Relaxed surfaces of Ta (Pmma)

Miller indices refer to the conventional cell with roughly a = 10.9 Å, b = 4.7 Å, c = 2.9 Å. A slab's termination, or an adsorbate's site, needn't be the most stable one. Unless it was free, the lattice is the bulk crystal's, which may come from another functional.

A (610) slab (Ta56), relaxed in r2SCAN with the first 20 atoms held:
56
Lattice="2.8508 0 0 0 30.1841 0 0 0 26.2509" pbc="T T F"
Ta 0 4.381 11.207
Ta 0 19.473 11.207
Ta 0.904 1.718 11.588
Ta 1.947 16.81 11.588
Ta 0.86 14.117 12.05
Ta 1.991 29.209 12.05
Ta 1.947 11.423 12.513
Ta 0.904 26.515 12.513
Ta 0 8.761 12.894
Ta 0 23.853 12.894
Ta 0.904 6.099 13.276
Ta 1.947 21.191 13.276
Ta 1.991 3.405 13.738
Ta 0.86 18.497 13.738
Ta 0.904 0.712 14.2
Ta 1.947 15.804 14.2
Ta 0 13.142 14.582
Ta 0 28.234 14.582
Ta 0.904 10.479 14.963
Ta 1.947 25.571 14.963
Ta 0.982 13.349 7.598
Ta 1.868 28.441 7.598
Ta 2.628 10.812 7.955
Ta 0.222 25.904 7.955
Ta 2.806 7.963 8.375
Ta 0.045 23.055 8.375
Ta 0.962 5.382 8.795
Ta 1.889 20.474 8.795
Ta 1.84 2.736 9.166
Ta 1.011 17.828 9.166
Ta 0.086 0.029 9.491
Ta 2.764 15.121 9.491
Ta 1.813 12.458 9.947
Ta 1.038 27.55 9.947
Ta 0.92 9.725 10.326
Ta 1.93 24.817 10.326
Ta 1.922 7.043 10.815
Ta 0.929 22.136 10.815
Ta 1.882 7.8 15.46
Ta 0.969 22.892 15.46
Ta 0.983 5.07 15.867
Ta 1.867 20.162 15.867
Ta 0.017 2.416 16.242
Ta 2.834 17.508 16.242
Ta 0.927 14.835 16.699
Ta 1.924 29.927 16.699
Ta 1.906 12.133 17.018
Ta 0.945 27.225 17.018
Ta 0.014 9.56 17.406
Ta 2.837 24.652 17.406
Ta 0.101 6.716 17.848
Ta 2.749 21.809 17.848
Ta 1.94 4.074 18.274
Ta 0.911 19.166 18.274
Ta 0.921 1.545 18.597
Ta 1.93 16.637 18.597
